Relaxed structures from a DFT study of an O vacancy holding one H in amorphous In-Ga-Zn oxide (In:Ga:Zn = 5:1:3)

They can include metastable forms and reference structures, such as a clean host or a free molecule. Learned potentials proposed many of the starting structures, and made any amorphous part.

A periodic cell (Ga8HIn40O95Zn24, charge -1), relaxed in HSE06:
168
Lattice="13.0195 0 0 0 13.0195 0 0 0 13.0195" pbc="T T T"
O 5.477 0.56 0.089
O 10.869 10.514 0.113
In 1.242 1.154 0.215
In 12.85 6.354 0.209
O 0.553 8.458 0.224
In 2.752 8.931 0.304
O 12.216 0.57 0.61
O 9.57 2.334 0.575
In 8.969 7.336 0.626
O 11.102 7.292 0.571
In 7.926 3.731 0.723
O 3.968 5.137 0.746
O 6.955 7.938 0.731
In 3.822 12.427 0.674
In 11.605 2.795 0.834
Ga 6.276 9.624 0.944
O 2.522 10.884 0.88
In 2.068 4.247 1.001
In 5.139 6.92 1.027
O 5.925 3.132 1.119
In 11.802 9.128 1.429
Zn 9.062 0.643 1.49
O 0.61 2.784 1.463
Zn 9.364 10.811 1.501
O 4.701 8.967 1.684
O 7.386 10.899 1.727
O 2.398 0.65 1.942
Zn 5.771 1.22 1.954
O 0.631 5.795 2.071
O 9.674 8.977 2.097
Zn 12.13 12.695 2.345
O 2.185 8.601 2.501
O 10.146 12.384 2.518
O 11.057 3.856 2.564
In 4.765 4.096 2.604
Zn 1.636 10.629 2.563
O 12.73 10.823 2.596
O 7.567 0.715 2.733
O 8.908 6.316 2.724
O 4.87 12.509 2.665
O 7.946 3.943 2.777
O 5.555 5.982 2.772
O 2.725 3.638 2.899
Ga 1.683 1.978 3.228
Zn 0.894 7.519 3.324
O 12.05 8.312 3.431
Ga 9.617 4.557 3.488
In 6.574 11.677 3.521
O 0.132 0.857 3.56
O 5.404 2.316 3.568
In 12.513 4.918 3.598
Zn 7.224 5.849 3.569
In 3.897 9.097 3.621
In 10.039 7.723 3.777
Zn 3.325 12.696 3.882
In 7.491 2.295 4.078
O 2.718 10.88 4.179
O 5.645 10.026 4.371
Zn 9.617 12.239 4.361
O 0.706 3.436 4.481
O 10.787 5.746 4.506
In 12.357 10.153 4.605
O 2.833 1.353 4.72
O 0.844 6.273 4.817
O 9.148 3.335 4.901
O 4.259 4.461 4.939
In 2.308 4.833 4.856
O 4.243 7.62 5.1
O 7.782 12.324 5.111
O 10.474 10.722 5.204
Ga 12.825 0.472 5.286
O 6.926 5.565 5.441
O 10.923 0.506 5.513
In 4.596 2.433 5.494
O 9.065 8.148 5.531
O 0.861 9.103 5.506
O 0.17 11.778 5.764
Zn 5.052 5.973 5.918
Zn 10.327 2.27 5.999
O 6.659 2.487 5.959
In 5.29 9.056 6.204
Ga 0.32 3.33 6.342
O 11.599 3.7 6.401
In 1.923 10.639 6.433
Zn 7.876 6.941 6.513
Zn 0.477 7.497 6.453
O 0.539 1.531 6.625
Zn 10.764 5.507 6.552
O 3.256 12.235 6.742
In 7.829 4.01 6.761
O 1.642 4.454 6.885
Ga 7.331 12.084 6.895
In 10.883 11.936 6.979
O 11.645 7.176 7.226
In 10.148 8.698 7.161
O 6.242 10.638 7.24
In 2.395 0.922 7.348
O 8.991 5.592 7.298
O 3.562 9.552 7.335
O 3.861 2.337 7.406
O 6.395 7.789 7.404
O 9.247 2.491 7.622
O 11.552 10.045 7.585
O 6.368 0.315 7.819
O 4.634 5.411 7.815
O 8.938 11.868 7.819
Zn 4.479 11.307 7.941
O 1.249 7.462 8.252
Zn 7.685 1.641 8.393
H 11.092 5.069 8.491
O 12.023 12.652 8.53
O 6.849 3.483 8.699
In 2.07 5.501 8.653
O 8.829 8.606 8.747
Zn 7.003 9.43 8.699
O 1.468 10.58 8.709
In 10.787 3.398 8.832
In 4.737 3.55 8.914
In 5.432 6.868 9.117
In 2.779 8.774 9.205
O 1.709 0.666 9.316
In 12.19 7.003 9.299
In 12.404 10.754 9.308
In 12.469 1.366 9.597
O 5.121 8.886 9.603
Zn 5.705 0.194 9.668
Ga 8.693 11.834 9.717
O 0.281 5.353 9.76
O 3.362 6.76 9.818
O 4.322 11.777 9.827
O 2.837 3.945 9.885
O 7.962 0.53 10.047
O 7.288 6.406 10.006
O 7.195 10.864 10.051
Ga 8.83 7.419 10.175
O 4.742 1.793 10.291
O 10.408 6.485 10.316
O 12.109 8.864 10.383
O 10.273 11.198 10.435
In 2.204 11.759 10.407
O 9.443 3.58 10.516
In 7.449 4.416 10.53
In 2.625 1.976 10.708
Zn 5.414 10.35 10.81
O 5.286 4.547 10.993
O 10.966 1 11.11
O 2.386 9.659 11.146
Zn 0.311 4.11 11.185
O 0.101 11.47 11.214
O 0.593 2.196 11.382
Zn 10.383 9.48 11.396
In 9.039 1.616 11.506
Zn 10.242 5.055 11.623
In 3.504 5.582 11.6
Zn 0.461 9.528 11.636
O 8.915 8.37 11.758
O 7.305 2.8 11.906
O 2.592 0.069 12.006
In 11.299 12.283 12.096
In 5.18 2.623 12.246
O 1.475 5.364 12.333
O 11.853 4.472 12.549
O 3.922 7.486 12.485
O 3.065 2.739 12.677
O 8.598 5.397 12.724
O 5.606 10.797 12.677
Zn 6.934 12.247 12.832
O 8.741 12.795 12.774

A periodic cell (Ga8HIn40O95Zn24, charge +1), relaxed in r2SCAN:
168
Lattice="13.0195 0 0 0 13.0195 0 0 0 13.0195" pbc="T T T"
In 1.178 1.179 0.144
O 10.805 10.521 0.103
O 5.448 0.491 0.227
In 12.81 6.39 0.172
O 0.508 8.477 0.227
In 2.747 8.941 0.33
O 12.152 0.577 0.601
O 9.441 2.325 0.555
In 8.94 7.309 0.592
O 6.948 7.953 0.606
In 11.504 2.778 0.704
O 11.061 7.243 0.693
In 7.821 3.735 0.757
O 3.924 5.143 0.793
In 3.744 12.417 0.795
Ga 6.25 9.616 0.924
O 2.427 10.89 0.92
In 2.023 4.262 0.998
In 5.142 6.912 1.042
O 5.839 3.097 1.17
O 0.505 2.857 1.283
In 11.773 9.153 1.43
Zn 9.035 0.628 1.508
Zn 9.33 10.821 1.506
O 4.701 8.959 1.711
O 7.351 10.905 1.714
O 2.398 0.764 1.827
O 0.661 5.798 2.006
Zn 5.688 1.167 2.085
O 9.615 8.981 2.083
Zn 12.123 12.71 2.338
O 10.996 3.808 2.469
O 2.172 8.586 2.504
Zn 1.629 10.623 2.636
O 12.713 10.846 2.608
O 10.138 12.373 2.55
O 7.532 0.644 2.74
In 4.74 4.109 2.665
O 8.842 6.266 2.699
O 7.888 3.891 2.827
O 5.612 5.981 2.794
O 2.663 3.579 2.928
O 4.782 12.491 2.856
Ga 1.802 1.848 3.256
Zn 0.867 7.502 3.288
Ga 9.585 4.509 3.428
In 12.524 4.829 3.445
O 12.035 8.324 3.434
O 0.189 0.836 3.534
O 5.41 2.319 3.626
In 6.563 11.63 3.552
Zn 7.226 5.848 3.714
In 10.024 7.673 3.702
In 3.886 9.033 3.664
In 7.53 2.205 4.109
O 2.673 10.774 4.267
O 10.818 5.685 4.384
O 5.629 9.987 4.429
Zn 9.619 12.189 4.391
Zn 3.482 12.514 4.388
O 0.594 3.415 4.526
In 12.365 10.162 4.607
O 2.832 1.312 4.805
In 2.284 4.787 4.841
O 0.825 6.247 4.76
O 9.189 3.323 4.923
O 4.276 4.472 4.944
O 7.805 12.294 5.13
O 4.218 7.567 5.156
Ga 12.831 0.503 5.264
O 10.438 10.633 5.307
O 10.919 0.533 5.496
In 4.622 2.434 5.538
O 0.827 9.091 5.543
O 7.007 5.594 5.614
O 9.136 7.858 5.56
O 0.136 11.806 5.806
O 6.689 2.371 6
Zn 5.07 5.974 5.979
Zn 10.349 2.29 6.077
Zn 10.76 5.678 6.313
In 5.302 8.986 6.265
Ga 0.24 3.363 6.368
Zn 0.504 7.419 6.369
In 1.903 10.596 6.5
O 3.333 12.237 6.576
O 0.471 1.56 6.651
O 11.54 3.833 6.724
In 7.811 3.952 6.737
O 1.605 4.461 6.869
Zn 8.017 6.89 6.896
In 10.227 8.901 6.931
Ga 7.347 12.026 6.904
In 10.928 12.032 7.03
O 11.65 7.213 7.138
In 2.385 0.913 7.27
O 6.312 10.549 7.279
O 3.851 2.349 7.428
O 3.591 9.592 7.382
O 9.23 5.313 7.488
O 6.354 7.672 7.495
O 9.186 2.399 7.643
O 11.607 10.142 7.674
O 6.274 0.212 7.799
O 4.448 5.456 7.818
O 8.956 11.877 7.839
Zn 4.56 11.38 7.888
O 1.226 7.458 8.216
Zn 7.56 1.593 8.322
In 2.285 5.572 8.497
O 8.889 8.403 8.474
O 11.989 12.827 8.613
O 6.819 3.476 8.673
In 10.369 3.838 8.735
Zn 7.035 9.289 8.716
O 1.476 10.619 8.727
In 4.717 3.576 8.917
H 12.807 4.602 8.904
In 12.292 7.21 9.175
O 1.883 0.596 9.25
In 5.403 6.792 9.294
In 2.844 8.845 9.268
In 12.429 10.893 9.38
O 0.207 5.217 9.528
In 12.16 1.624 9.601
Zn 5.678 0.241 9.709
O 5.126 8.844 9.667
Ga 8.657 11.8 9.722
O 7.447 6.368 9.81
O 4.402 11.762 9.806
O 2.791 4.003 9.872
O 10.552 6.154 9.949
O 3.25 6.843 9.874
O 7.808 0.464 10.05
Ga 9.026 7.282 9.956
O 7.345 10.616 10.113
O 4.749 1.859 10.327
O 12.13 8.9 10.41
O 10.283 11.243 10.437
In 2.276 11.808 10.423
O 9.309 3.603 10.537
In 2.582 2.002 10.613
In 7.353 4.457 10.569
O 5.27 4.955 10.704
Zn 5.487 10.345 10.802
O 10.839 1.121 11.171
O 0.52 2.189 11.244
Zn 0.312 4.109 11.205
O 2.39 9.727 11.195
O 0.093 11.54 11.286
Zn 10.348 9.529 11.382
In 8.86 1.606 11.51
Zn 10.172 5.059 11.621
In 3.44 5.592 11.609
O 9.164 8.11 11.591
Zn 0.462 9.619 11.693
O 7.134 2.825 11.909
O 2.628 0.13 12.018
In 11.233 12.337 12.104
O 1.398 5.398 12.24
In 5.079 2.423 12.367
O 11.804 4.51 12.455
O 3.906 7.483 12.503
O 3.011 2.852 12.567
O 8.524 5.373 12.69
O 5.571 10.793 12.673
O 8.711 12.777 12.78
Zn 6.916 12.198 12.916

A periodic cell (Ga8HIn40O95Zn24, charge +1), relaxed in HSE06:
168
Lattice="13.0195 0 0 0 13.0195 0 0 0 13.0195" pbc="T T T"
In 1.147 1.18 0.115
O 10.811 10.525 0.109
O 5.417 0.483 0.24
In 12.811 6.383 0.182
O 0.514 8.474 0.231
In 2.747 8.934 0.339
O 12.148 0.573 0.598
O 9.438 2.34 0.559
In 8.952 7.307 0.583
O 6.96 7.931 0.631
In 11.486 2.802 0.704
In 7.814 3.743 0.742
O 11.071 7.259 0.667
O 3.906 5.144 0.791
In 3.71 12.449 0.812
Ga 6.268 9.597 0.94
O 2.476 10.873 0.939
In 2.019 4.247 0.983
In 5.144 6.911 1.048
O 0.487 2.869 1.195
O 5.837 3.101 1.152
In 11.774 9.153 1.424
Zn 9.031 0.636 1.523
Zn 9.339 10.819 1.53
O 4.723 8.939 1.728
O 7.353 10.889 1.749
O 2.366 0.771 1.802
O 0.647 5.782 2.005
Zn 5.694 1.165 2.096
O 9.63 8.973 2.082
Zn 12.13 12.72 2.343
O 11.011 3.815 2.475
O 2.188 8.575 2.504
In 4.715 4.107 2.634
Zn 1.634 10.602 2.636
O 12.72 10.849 2.614
O 10.139 12.379 2.564
O 8.859 6.274 2.72
O 7.533 0.669 2.764
O 7.904 3.911 2.801
O 5.606 5.955 2.775
O 2.643 3.56 2.913
O 4.787 12.499 2.874
Ga 1.837 1.818 3.265
Zn 0.863 7.493 3.266
Ga 9.597 4.524 3.419
O 12.04 8.338 3.422
In 12.528 4.832 3.459
O 0.205 0.847 3.552
O 5.401 2.356 3.608
In 6.553 11.62 3.563
Zn 7.221 5.846 3.697
In 10.04 7.679 3.701
In 3.892 9.032 3.664
In 7.515 2.257 4.082
O 2.672 10.752 4.274
O 10.836 5.692 4.383
O 5.607 9.999 4.445
Zn 9.624 12.183 4.407
Zn 3.5 12.481 4.419
O 0.59 3.436 4.544
In 12.372 10.176 4.604
O 2.868 1.3 4.794
In 2.267 4.781 4.848
O 0.846 6.258 4.754
O 9.183 3.336 4.901
O 4.245 4.481 4.933
O 7.802 12.246 5.129
O 4.232 7.582 5.151
Ga 12.845 0.505 5.281
O 10.467 10.642 5.322
O 10.938 0.539 5.521
In 4.622 2.459 5.518
O 7.005 5.593 5.607
O 9.177 7.87 5.56
O 0.793 9.112 5.582
O 0.149 11.809 5.807
O 6.679 2.401 5.963
Zn 5.063 5.975 5.972
Zn 10.341 2.307 6.06
Zn 10.765 5.678 6.316
In 5.288 8.991 6.271
Ga 0.245 3.365 6.384
Zn 0.514 7.419 6.376
In 1.894 10.594 6.516
O 0.516 1.566 6.646
O 3.32 12.225 6.586
O 11.545 3.829 6.721
In 7.802 3.955 6.729
O 1.596 4.482 6.875
Zn 8.019 6.9 6.868
In 10.247 8.893 6.947
Ga 7.343 12.021 6.905
In 10.925 12.045 7.047
O 11.656 7.214 7.154
In 2.414 0.915 7.278
O 6.3 10.551 7.274
O 3.859 2.362 7.403
O 3.577 9.582 7.391
O 9.224 5.3 7.476
O 6.349 7.674 7.481
O 9.168 2.413 7.62
O 11.568 10.169 7.711
O 6.287 0.221 7.794
O 4.441 5.461 7.822
O 8.954 11.905 7.838
Zn 4.548 11.358 7.899
O 1.228 7.443 8.232
Zn 7.569 1.595 8.337
In 2.283 5.568 8.509
O 8.89 8.381 8.46
O 11.991 12.845 8.624
O 6.799 3.478 8.658
In 10.344 3.831 8.724
Zn 7.041 9.281 8.695
O 1.477 10.615 8.739
In 4.704 3.578 8.908
H 12.793 4.599 8.925
In 12.293 7.202 9.18
O 1.977 0.569 9.25
In 5.403 6.784 9.283
In 2.849 8.835 9.277
In 12.441 10.909 9.382
O 0.199 5.215 9.535
In 12.082 1.644 9.617
Zn 5.661 0.244 9.691
O 5.12 8.823 9.662
Ga 8.66 11.808 9.719
O 7.438 6.36 9.819
O 4.415 11.745 9.817
O 2.789 3.992 9.855
O 10.547 6.162 9.94
O 3.249 6.836 9.879
Ga 9.017 7.276 9.953
O 7.816 0.468 10.055
O 7.359 10.611 10.08
O 4.749 1.866 10.328
O 12.136 8.895 10.395
In 2.294 11.798 10.427
O 9.283 3.603 10.523
In 7.332 4.442 10.542
O 10.277 11.255 10.45
In 2.582 2.001 10.61
O 5.258 4.961 10.692
Zn 5.518 10.324 10.795
O 10.815 1.106 11.196
O 0.516 2.182 11.196
Zn 0.307 4.106 11.215
O 2.394 9.722 11.192
O 0.089 11.527 11.285
Zn 10.354 9.529 11.378
In 8.845 1.6 11.529
Zn 10.161 5.055 11.603
In 3.441 5.602 11.612
O 9.163 8.111 11.583
Zn 0.469 9.598 11.676
O 7.128 2.833 11.903
O 2.599 0.12 12.026
In 11.246 12.328 12.105
O 1.401 5.398 12.247
In 5.08 2.409 12.364
O 11.794 4.521 12.45
O 3.022 2.848 12.548
O 3.898 7.476 12.528
O 8.54 5.375 12.711
O 5.624 10.751 12.666
O 8.677 12.801 12.802
Zn 6.899 12.189 12.945

A periodic cell (Ga8HIn40O95Zn24, charge +1), relaxed in r2SCAN:
168
Lattice="13.0195 0 0 0 13.0195 0 0 0 13.0195" pbc="T T T"
In 1.179 1.197 0.146
In 12.821 6.391 0.141
O 10.801 10.534 0.094
O 5.463 0.515 0.206
O 0.518 8.487 0.204
In 2.756 8.955 0.311
O 9.466 2.345 0.509
O 12.149 0.6 0.582
In 8.949 7.331 0.592
O 6.959 7.968 0.608
In 11.531 2.797 0.689
O 11.071 7.258 0.659
In 7.849 3.741 0.762
O 3.948 5.152 0.777
In 3.752 12.451 0.784
Ga 6.254 9.63 0.912
O 2.451 10.907 0.902
In 2.04 4.27 0.975
In 5.158 6.923 1.036
O 5.872 3.097 1.164
O 0.527 2.866 1.334
In 11.787 9.161 1.409
Zn 9.046 0.651 1.469
Zn 9.339 10.824 1.509
O 4.709 8.968 1.703
O 7.36 10.921 1.698
O 2.398 0.777 1.826
O 0.668 5.812 1.985
Zn 5.728 1.188 2.077
O 9.624 8.983 2.078
Zn 12.128 12.731 2.322
O 11.01 3.783 2.484
O 2.169 8.603 2.485
O 10.142 12.392 2.523
Zn 1.633 10.645 2.61
O 12.715 10.862 2.584
O 7.566 0.662 2.737
In 4.767 4.113 2.658
O 8.863 6.261 2.709
O 7.94 3.858 2.845
O 5.666 5.968 2.765
O 4.796 12.528 2.841
O 2.692 3.612 2.919
Ga 1.79 1.89 3.241
Zn 0.874 7.508 3.273
Ga 9.611 4.51 3.44
In 12.558 4.818 3.422
O 12.046 8.336 3.417
O 0.193 0.849 3.524
In 6.56 11.637 3.535
In 3.878 9.054 3.649
O 5.474 2.336 3.65
Zn 7.25 5.852 3.731
In 10.044 7.678 3.697
In 7.572 2.188 4.146
O 2.674 10.802 4.242
O 10.853 5.68 4.373
O 5.622 10.001 4.418
Zn 9.627 12.209 4.363
Zn 3.47 12.547 4.364
O 0.626 3.427 4.524
In 12.371 10.181 4.587
O 2.846 1.349 4.782
In 2.323 4.823 4.833
O 0.839 6.259 4.755
O 4.317 4.488 4.938
O 9.201 3.34 4.997
O 4.217 7.556 5.119
O 7.808 12.304 5.112
Ga 12.843 0.52 5.255
O 10.44 10.652 5.28
O 10.929 0.564 5.483
In 4.63 2.455 5.531
O 0.833 9.111 5.527
O 7.043 5.598 5.629
O 9.176 7.836 5.568
O 0.133 11.82 5.792
Zn 5.088 5.983 6.019
Zn 10.443 2.34 6.097
O 6.737 2.368 6.068
In 5.279 8.97 6.246
Zn 10.777 5.712 6.289
Ga 0.281 3.392 6.379
Zn 0.504 7.445 6.36
In 1.903 10.616 6.494
O 0.482 1.577 6.643
O 3.314 12.256 6.558
O 11.572 3.846 6.746
In 7.883 4.005 6.76
O 1.685 4.439 6.847
Zn 8.036 6.913 6.927
In 10.239 8.904 6.943
Ga 7.364 11.946 6.872
In 10.922 12.045 7.001
O 11.662 7.228 7.16
O 6.345 10.472 7.249
In 2.388 0.928 7.276
O 3.912 2.308 7.433
O 3.6 9.625 7.376
O 9.318 5.297 7.529
O 6.31 7.616 7.46
O 9.121 2.078 7.588
O 6.152 0.044 7.747
O 11.609 10.162 7.655
O 4.406 5.449 7.82
O 8.954 11.832 7.817
Zn 4.602 11.436 7.852
Zn 7.21 1.599 8.064
O 1.248 7.505 8.197
O 8.853 8.376 8.449
H 9.538 2.066 8.46
O 6.802 3.478 8.608
In 2.114 5.548 8.557
O 11.972 12.845 8.587
Zn 7.006 9.271 8.72
O 1.467 10.639 8.716
In 4.666 3.612 8.915
In 10.904 4.269 8.916
In 12.346 7.228 9.208
In 2.841 8.844 9.243
O 1.847 0.625 9.252
In 5.364 6.768 9.271
O 13.008 5.209 9.409
In 12.419 10.919 9.366
In 12.212 1.627 9.598
O 5.128 8.824 9.659
Ga 8.633 11.817 9.699
Zn 5.704 0.215 9.773
O 7.425 6.367 9.791
O 4.398 11.766 9.8
O 2.734 4.001 9.888
O 3.213 6.826 9.865
O 7.77 0.487 9.976
O 10.528 6.209 10.005
Ga 8.986 7.304 9.973
O 7.322 10.631 10.094
O 4.754 1.869 10.311
O 9.394 3.624 10.401
O 12.117 8.935 10.403
O 10.261 11.258 10.42
In 2.275 11.815 10.406
In 7.401 4.431 10.474
In 2.58 2.001 10.638
O 5.274 4.918 10.683
Zn 5.466 10.335 10.792
O 10.833 1.11 11.115
Zn 0.315 4.183 11.057
O 2.392 9.733 11.174
O 0.521 2.236 11.272
O 0.086 11.56 11.273
In 8.867 1.626 11.441
Zn 10.341 9.547 11.37
In 3.453 5.609 11.605
O 9.127 8.153 11.59
Zn 10.145 5.036 11.673
Zn 0.464 9.64 11.678
O 7.176 2.864 11.876
O 2.621 0.139 12.007
In 11.218 12.351 12.089
O 1.409 5.394 12.221
In 5.113 2.459 12.341
O 11.819 4.513 12.432
O 3.928 7.499 12.491
O 3.042 2.849 12.58
O 8.532 5.39 12.71
O 5.577 10.803 12.658
O 8.705 12.814 12.736
Zn 6.922 12.208 12.891

A periodic cell (Ga8HIn40O95Zn24, charge +1), relaxed in HSE06:
168
Lattice="13.0195 0 0 0 13.0195 0 0 0 13.0195" pbc="T T T"
In 1.145 1.201 0.111
In 12.818 6.381 0.148
O 10.807 10.533 0.101
O 5.431 0.505 0.222
O 0.522 8.482 0.208
In 2.756 8.946 0.319
O 9.456 2.357 0.517
O 12.143 0.596 0.58
In 8.966 7.329 0.586
O 6.975 7.947 0.63
In 11.507 2.817 0.685
In 7.836 3.744 0.746
O 11.084 7.268 0.654
O 3.927 5.151 0.771
In 3.716 12.483 0.802
Ga 6.276 9.61 0.931
O 2.502 10.888 0.922
In 2.031 4.251 0.956
In 5.16 6.922 1.036
O 5.865 3.098 1.144
O 0.502 2.876 1.245
In 11.789 9.162 1.406
Zn 9.046 0.659 1.494
Zn 9.347 10.827 1.528
O 4.734 8.945 1.72
O 7.361 10.902 1.741
O 2.361 0.783 1.798
O 0.654 5.795 1.983
Zn 5.732 1.184 2.089
O 9.64 8.978 2.077
Zn 12.138 12.742 2.33
O 11.021 3.791 2.486
O 2.188 8.59 2.482
O 10.148 12.398 2.544
In 4.737 4.113 2.622
Zn 1.641 10.624 2.61
O 12.727 10.867 2.592
O 5.653 5.945 2.742
O 8.88 6.275 2.734
O 7.566 0.688 2.766
O 7.952 3.886 2.819
O 2.669 3.591 2.9
O 4.802 12.536 2.864
Ga 1.825 1.856 3.25
Zn 0.869 7.499 3.245
Ga 9.621 4.531 3.427
In 12.56 4.815 3.429
O 12.054 8.357 3.409
O 0.205 0.866 3.547
O 5.466 2.38 3.629
In 3.886 9.05 3.648
In 6.549 11.624 3.551
Zn 7.24 5.858 3.705
In 10.066 7.688 3.694
In 7.558 2.248 4.114
O 2.676 10.775 4.248
O 10.874 5.687 4.368
O 5.602 10.01 4.436
Zn 9.634 12.201 4.384
Zn 3.492 12.508 4.403
O 0.621 3.45 4.544
In 12.385 10.202 4.588
O 0.859 6.274 4.745
O 2.881 1.336 4.769
In 2.301 4.821 4.838
O 4.282 4.502 4.919
O 9.194 3.358 4.977
O 4.228 7.573 5.118
O 7.808 12.25 5.113
Ga 12.856 0.529 5.279
O 10.476 10.667 5.303
O 10.948 0.577 5.52
In 4.62 2.486 5.501
O 7.041 5.612 5.615
O 9.225 7.857 5.566
O 0.804 9.139 5.57
O 0.152 11.831 5.799
O 6.723 2.405 6.027
Zn 5.079 5.986 6.009
Zn 10.424 2.359 6.098
Zn 10.788 5.717 6.287
In 5.261 8.976 6.257
Ga 0.287 3.397 6.397
Zn 0.523 7.448 6.364
In 1.898 10.616 6.519
O 0.533 1.589 6.643
O 3.312 12.244 6.562
O 11.578 3.847 6.748
In 7.876 4.028 6.739
O 1.672 4.469 6.852
Zn 8.042 6.938 6.891
Ga 7.369 11.928 6.877
In 10.271 8.897 6.962
In 10.922 12.061 7.028
O 11.677 7.23 7.171
O 6.336 10.469 7.249
In 2.424 0.928 7.281
O 3.925 2.323 7.401
O 3.59 9.62 7.39
O 9.318 5.289 7.511
O 6.313 7.626 7.453
O 9.077 2.107 7.571
O 6.162 0.038 7.741
O 11.576 10.193 7.699
O 4.41 5.457 7.82
O 8.954 11.856 7.824
Zn 4.601 11.424 7.868
Zn 7.156 1.626 7.978
O 1.256 7.501 8.21
O 8.868 8.343 8.433
H 9.457 2.148 8.454
O 6.772 3.489 8.573
In 2.102 5.548 8.573
O 11.977 12.87 8.608
Zn 7.015 9.246 8.696
O 1.472 10.637 8.731
In 4.644 3.619 8.905
In 10.888 4.273 8.914
O 1.973 0.58 9.248
In 12.354 7.22 9.209
In 5.366 6.756 9.262
In 2.851 8.829 9.254
O 13.014 5.22 9.415
In 12.44 10.94 9.373
In 12.093 1.663 9.615
O 5.117 8.795 9.658
Ga 8.633 11.809 9.705
Zn 5.714 0.22 9.774
O 7.419 6.35 9.804
O 4.429 11.748 9.817
O 2.728 3.984 9.866
O 3.21 6.813 9.871
O 7.757 0.453 10.018
O 10.527 6.193 9.985
Ga 8.984 7.283 9.965
O 7.354 10.585 10.069
O 4.756 1.879 10.309
O 9.358 3.617 10.392
In 7.375 4.402 10.436
O 12.128 8.925 10.388
O 10.258 11.267 10.437
In 2.31 11.802 10.41
In 2.578 1.995 10.626
O 5.259 4.923 10.666
Zn 5.51 10.308 10.784
Zn 0.31 4.179 11.06
O 10.796 1.096 11.154
O 0.511 2.22 11.209
O 2.398 9.725 11.172
O 0.081 11.544 11.279
Zn 10.349 9.543 11.362
In 8.834 1.603 11.464
In 3.452 5.618 11.608
O 9.149 8.131 11.578
Zn 10.124 5.021 11.658
Zn 0.471 9.619 11.663
O 7.163 2.869 11.869
O 2.592 0.129 12.016
In 11.232 12.337 12.093
O 1.409 5.394 12.224
In 5.105 2.442 12.338
O 11.806 4.521 12.422
O 3.919 7.492 12.514
O 3.043 2.843 12.557
O 8.554 5.391 12.747
O 5.637 10.757 12.652
O 8.676 12.825 12.777
Zn 6.904 12.2 12.923
